Relaxed structures: Fm-3m Ag(111) on P-3m1 BaMg2P2(10-11)

21 cells of Ag(111) on 4 of BaMg2P2(10-11), with [10-1] along [1-210]; the film is strained by +0.5% and −3.3% in the plane and +1.3% along its normal. The learned potential PET-MAD placed the film on the substrate, for up to three pairs of terminations. DFT then relaxed up to 6 Å on each side of the interface, with the rest of the substrate held and the rest of the film rigid, and the same atoms of each slab alone.

The interface (Ag105Ba28Mg56P56), relaxed in r2SCAN+rVV10:
245
Lattice="8.7 0 0 -4.35 16.9263 0 0 0 48" pbc="T T F"
Mg 0 3.185 7.347
Mg 4.351 3.185 7.347
Mg -2.175 11.648 7.347
Mg 2.175 11.648 7.347
P 2.177 4.409 7.741
P 6.527 4.409 7.741
P 0.002 12.872 7.741
P 4.352 12.872 7.741
Ba 0.002 6.896 7.849
Ba 4.353 6.896 7.849
Ba -2.173 15.359 7.849
Ba 2.178 15.359 7.849
P 0 0.82 8.19
P 4.35 0.82 8.19
P -2.175 9.283 8.19
P 2.175 9.283 8.19
Mg 2.176 1.991 9.014
Mg 6.527 1.991 9.014
Mg 0.001 10.454 9.014
Mg 4.351 10.454 9.014
Mg 2.175 4.851 10.328
Mg 6.525 4.851 10.328
Mg 0 13.314 10.328
Mg 4.35 13.314 10.328
P 0 6.1 11.082
P 4.349 6.1 11.082
P -2.175 14.563 11.082
P 2.175 14.563 11.082
Ba 0 0.071 11.333
Ba 4.35 0.071 11.333
Ba -2.175 8.535 11.333
Ba 2.175 8.535 11.333
P 2.174 2.526 11.547
P 6.524 2.526 11.547
P -0.001 10.989 11.547
P 4.349 10.989 11.547
Mg 0 3.758 12.291
Mg 4.35 3.758 12.291
Mg -2.175 12.221 12.291
Mg 2.175 12.221 12.291
Mg 0 6.539 13.713
Mg 4.35 6.539 13.713
Mg -2.175 15.002 13.713
Mg 2.175 15.002 13.713
P 2.175 7.778 14.5
P 6.525 7.778 14.5
P 0 16.241 14.5
P 4.35 16.241 14.5
Ba 2.175 1.755 14.689
Ba 6.525 1.755 14.689
Ba 0 10.219 14.689
Ba 4.35 10.219 14.689
P 0 4.196 14.878
P 4.35 4.196 14.878
P -2.175 12.66 14.878
P 2.175 12.66 14.878
Mg 2.175 5.435 15.665
Mg 6.525 5.435 15.665
Mg 0 13.898 15.665
Mg 4.35 13.898 15.665
Mg 2.175 8.216 17.087
Mg 6.525 8.216 17.087
Mg 0 16.679 17.087
Mg 4.35 16.679 17.087
P 2.175 0.991 17.874
P 6.525 0.991 17.874
P 0 9.455 17.874
P 4.35 9.455 17.874
Ba 0 3.432 18.063
Ba 4.35 3.432 18.063
Ba -2.175 11.896 18.063
Ba 2.175 11.896 18.063
P 2.175 5.873 18.252
P 6.525 5.873 18.252
P 0 14.336 18.252
P 4.35 14.336 18.252
Mg 0 7.112 19.038
Mg 4.35 7.112 19.038
Mg -2.175 15.575 19.038
Mg 2.175 15.575 19.038
Mg 2.175 1.43 20.46
Mg 6.525 1.43 20.46
Mg 0 9.893 20.46
Mg 4.35 9.893 20.46
P 0 2.668 21.247
P 4.35 2.668 21.247
P -2.175 11.131 21.247
P 2.175 11.131 21.247
Ba 2.175 5.109 21.436
Ba 6.525 5.109 21.436
Ba 0 13.572 21.436
Ba 4.35 13.572 21.436
P 0 7.55 21.625
P 4.35 7.55 21.625
P -2.175 16.013 21.625
P 2.175 16.013 21.625
Mg 0 0.326 22.412
Mg 4.35 0.326 22.412
Mg -2.175 8.789 22.412
Mg 2.175 8.789 22.412
Mg 0 3.107 23.834
Mg 4.35 3.107 23.834
Mg -2.175 11.57 23.834
Mg 2.175 11.57 23.834
P 2.175 4.345 24.597
P 6.525 4.35 24.622
P -0.002 12.808 24.587
P 4.352 12.809 24.587
Ba 0 6.798 24.812
Ba 4.353 6.797 24.811
Ba -2.174 15.26 24.795
Ba 2.176 15.252 24.808
P 0.002 0.754 25.003
P 4.349 0.754 25.003
P -2.174 9.217 25.013
P 2.176 9.222 25
Mg 2.176 1.986 25.746
Mg 6.526 1.978 25.741
Mg -0.002 10.458 25.742
Mg 4.354 10.458 25.74
Mg -0.009 13.311 27.14
Mg 4.365 13.312 27.139
Mg 2.178 4.829 27.151
Mg 6.53 4.841 27.192
P 0.029 6.046 27.993
P 4.33 6.045 27.99
P -2.172 14.527 27.971
P 2.178 14.484 27.979
Ba 2.18 8.524 28.206
Ba 0.01 16.894 28.247
Ba 4.347 16.892 28.246
P 2.179 2.434 28.322
P 6.53 2.44 28.294
Ba -2.172 8.48 28.292
P -0.015 10.928 28.305
P 4.373 10.93 28.301
Mg 2.178 12.104 28.789
Mg 0.018 3.632 28.901
Mg 4.34 3.632 28.899
Mg -2.172 12.177 28.901
Ag 0.646 6.342 30.583
Ag 3.753 6.345 30.578
Ag 6.551 1.636 30.879
Ag 2.199 3.985 31.035
Ag 0.728 11.194 31.037
Ag 3.679 11.196 31.024
Ag 2.203 13.747 31.018
Ag -0.715 13.681 31.124
Ag 5.121 13.685 31.128
Ag 0.757 1.606 31.227
Ag 3.648 1.608 31.235
Ag -2.146 16.099 31.191
Ag 6.551 6.416 31.261
Ag -0.646 8.772 31.324
Ag 5.051 8.773 31.329
Ag 0.771 16.121 31.343
Ag 3.636 16.122 31.35
Ag -0.709 4.019 31.44
Ag 5.114 4.021 31.431
Ag 2.203 8.641 31.39
Ag -2.147 11.192 31.399
Ag 2.202 5.789 33.161
Ag 2.206 10.566 33.498
Ag 0.767 12.966 33.46
Ag 3.64 12.966 33.458
Ag 2.205 0.861 33.597
Ag 5.13 0.918 33.567
Ag 7.98 0.922 33.567
Ag 0.81 3.324 33.626
Ag 3.603 3.324 33.625
Ag 5.073 5.749 33.61
Ag -0.663 5.751 33.612
Ag 6.555 8.148 33.626
Ag -0.647 10.556 33.639
Ag 5.058 10.557 33.638
Ag -2.144 12.972 33.586
Ag -3.591 15.371 33.608
Ag -0.698 15.371 33.604
Ag 6.552 3.309 33.687
Ag 0.752 8.117 33.666
Ag 3.656 8.114 33.667
Ag 2.205 15.366 33.652
Ag 0.762 0.145 35.968
Ag 3.662 0.145 35.968
Ag 6.562 0.145 35.968
Ag 2.212 2.563 35.968
Ag 5.112 2.563 35.968
Ag 8.012 2.563 35.968
Ag 0.762 4.981 35.968
Ag 3.662 4.981 35.968
Ag 6.562 4.981 35.968
Ag -0.688 7.399 35.968
Ag 2.212 7.399 35.968
Ag 5.112 7.399 35.968
Ag -2.138 9.817 35.968
Ag 0.762 9.817 35.968
Ag 3.662 9.817 35.968
Ag -0.688 12.235 35.968
Ag 2.212 12.235 35.968
Ag 5.112 12.235 35.968
Ag -2.138 14.653 35.968
Ag 0.762 14.653 35.968
Ag 3.662 14.653 35.968
Ag 0.763 1.794 38.339
Ag 3.663 1.794 38.339
Ag 6.563 1.794 38.339
Ag -0.687 4.212 38.339
Ag 2.213 4.212 38.339
Ag 5.113 4.212 38.339
Ag 0.763 6.63 38.339
Ag 3.663 6.63 38.339
Ag 6.563 6.63 38.339
Ag -0.687 9.048 38.339
Ag 2.213 9.048 38.339
Ag 5.113 9.048 38.339
Ag -2.137 11.466 38.339
Ag 0.763 11.466 38.339
Ag 3.663 11.466 38.339
Ag -0.687 13.884 38.339
Ag 2.213 13.884 38.339
Ag 5.113 13.884 38.339
Ag -2.137 16.302 38.339
Ag 0.763 16.302 38.339
Ag 3.663 16.302 38.339
Ag 2.212 1.021 40.738
Ag 5.112 1.021 40.738
Ag 8.012 1.021 40.738
Ag 0.762 3.439 40.738
Ag 3.662 3.439 40.738
Ag 6.562 3.439 40.738
Ag -0.688 5.857 40.738
Ag 2.212 5.857 40.738
Ag 5.112 5.857 40.738
Ag 0.762 8.275 40.738
Ag 3.662 8.275 40.738
Ag 6.562 8.275 40.738
Ag -0.688 10.693 40.738
Ag 2.212 10.693 40.738
Ag 5.112 10.693 40.738
Ag -2.138 13.111 40.738
Ag 0.762 13.111 40.738
Ag 3.662 13.111 40.738
Ag -3.588 15.529 40.738
Ag -0.688 15.529 40.738
Ag 2.212 15.529 40.738

The strained slab of Fm-3m Ag(111) alone (Ag105), relaxed in r2SCAN+rVV10:
105
Lattice="8.7 0 0 -4.35 16.9263 0 0 0 23.04" pbc="T T F"
Ag 0.756 1.63 6.777
Ag 3.656 1.63 6.777
Ag 6.556 1.63 6.776
Ag -0.693 4.048 6.776
Ag 2.206 4.048 6.776
Ag 5.106 4.048 6.776
Ag 0.757 6.466 6.776
Ag 3.657 6.466 6.776
Ag 6.556 6.466 6.776
Ag -0.694 8.884 6.776
Ag 2.206 8.884 6.776
Ag 5.106 8.884 6.776
Ag -2.144 11.302 6.776
Ag 0.756 11.302 6.776
Ag 3.656 11.302 6.776
Ag -0.694 13.72 6.776
Ag 2.206 13.72 6.776
Ag 5.106 13.72 6.776
Ag -2.144 16.139 6.777
Ag 0.756 16.139 6.776
Ag 3.656 16.138 6.776
Ag 2.209 0.869 9.147
Ag 5.109 0.869 9.147
Ag 8.009 0.869 9.147
Ag 0.759 3.287 9.147
Ag 3.659 3.287 9.147
Ag 6.559 3.287 9.147
Ag -0.691 5.705 9.147
Ag 2.209 5.705 9.147
Ag 5.109 5.705 9.147
Ag 0.759 8.123 9.147
Ag 3.659 8.123 9.147
Ag 6.559 8.123 9.147
Ag -0.691 10.541 9.147
Ag 2.209 10.541 9.147
Ag 5.109 10.541 9.147
Ag -2.142 12.959 9.147
Ag 0.759 12.959 9.147
Ag 3.659 12.959 9.147
Ag -3.591 15.377 9.147
Ag -0.691 15.377 9.147
Ag 2.209 15.377 9.147
Ag 0.76 0.118 11.521
Ag 3.66 0.118 11.521
Ag 6.56 0.118 11.521
Ag 2.21 2.536 11.521
Ag 5.11 2.536 11.521
Ag 8.01 2.536 11.521
Ag 0.76 4.954 11.521
Ag 3.66 4.954 11.521
Ag 6.56 4.954 11.521
Ag -0.69 7.372 11.521
Ag 2.21 7.372 11.521
Ag 5.11 7.372 11.521
Ag -2.14 9.79 11.521
Ag 0.76 9.79 11.521
Ag 3.66 9.79 11.521
Ag -0.69 12.208 11.521
Ag 2.21 12.208 11.521
Ag 5.11 12.208 11.521
Ag -2.14 14.626 11.521
Ag 0.76 14.626 11.521
Ag 3.66 14.626 11.521
Ag 0.761 1.767 13.892
Ag 3.661 1.767 13.892
Ag 6.561 1.767 13.892
Ag -0.689 4.185 13.892
Ag 2.211 4.185 13.892
Ag 5.111 4.185 13.892
Ag 0.761 6.603 13.892
Ag 3.661 6.603 13.892
Ag 6.561 6.603 13.892
Ag -0.689 9.021 13.892
Ag 2.211 9.021 13.892
Ag 5.111 9.021 13.892
Ag -2.139 11.439 13.892
Ag 0.761 11.439 13.892
Ag 3.661 11.439 13.892
Ag -0.689 13.857 13.892
Ag 2.211 13.857 13.892
Ag 5.111 13.857 13.892
Ag -2.139 16.275 13.892
Ag 0.761 16.275 13.892
Ag 3.661 16.275 13.892
Ag 2.21 0.994 16.29
Ag 5.111 0.994 16.29
Ag 8.011 0.994 16.29
Ag 0.76 3.412 16.29
Ag 3.66 3.412 16.29
Ag 6.561 3.412 16.29
Ag -0.69 5.83 16.29
Ag 2.21 5.83 16.29
Ag 5.11 5.83 16.29
Ag 0.76 8.248 16.29
Ag 3.66 8.248 16.29
Ag 6.56 8.248 16.29
Ag -0.69 10.666 16.29
Ag 2.211 10.666 16.29
Ag 5.111 10.666 16.29
Ag -2.139 13.084 16.29
Ag 0.76 13.084 16.29
Ag 3.661 13.084 16.29
Ag -3.59 15.502 16.29
Ag -0.69 15.502 16.29
Ag 2.21 15.502 16.29
